Relaxed crystal structures

EuSnF6 (Fm-3m), relaxed in r2SCAN:
{"group": "Fm-3m", "cell": {"a": 8.759}, "sites": [["Eu", "4a", 0, 0, 0], ["Sn", "4b", 0.5, 0.5, 0.5], ["F", "24e", 0.273, 0, 0]]}

EuThF6 (P-6m2), relaxed in r2SCAN:
{"group": "P-6m2", "cell": {"a": 4.146, "c": 7.379}, "sites": [["Eu", "1c", "1/3", "2/3", 0], ["Th", "1f", "2/3", "1/3", 0.5], ["F", "1a", 0, 0, 0], ["F", "1b", 0, 0, 0.5], ["F", "2h", "1/3", "2/3", 0.3432], ["F", "2i", "2/3", "1/3", 0.1971]]}

LiEuAlF6 (F-43m), relaxed in r2SCAN:
{"group": "F-43m", "cell": {"a": 7.573}, "sites": [["Al", "4a", 0, 0, 0], ["Li", "4b", 0.5, 0.5, 0.5], ["Eu", "4c", 0.25, 0.25, 0.25], ["F", "24f", 0.2378, 0, 0]]}

EuBe(BF4)F3 (R3m), relaxed in r2SCAN:
{"group": "R3m", "cell": {"a": 6.723, "c": 9.669}, "sites": [["Eu", "3a", 0, 0, 0], ["Be", "3a", 0, 0, 0.3025], ["B", "3a", 0, 0, 0.6205], ["F", "3a", 0, 0, 0.4711], ["F", "9b", -0.1224, 0.1224, 0.2465], ["F", "9b", 0.112, -0.112, 0.667]]}

EuMg2F6 (Fm-3m), relaxed in r2SCAN:
{"group": "Fm-3m", "cell": {"a": 7.798}, "sites": [["Eu", "4a", 0, 0, 0], ["Mg", "8c", 0.25, 0.25, 0.25], ["F", "24d", 0, 0.25, 0.25]]}
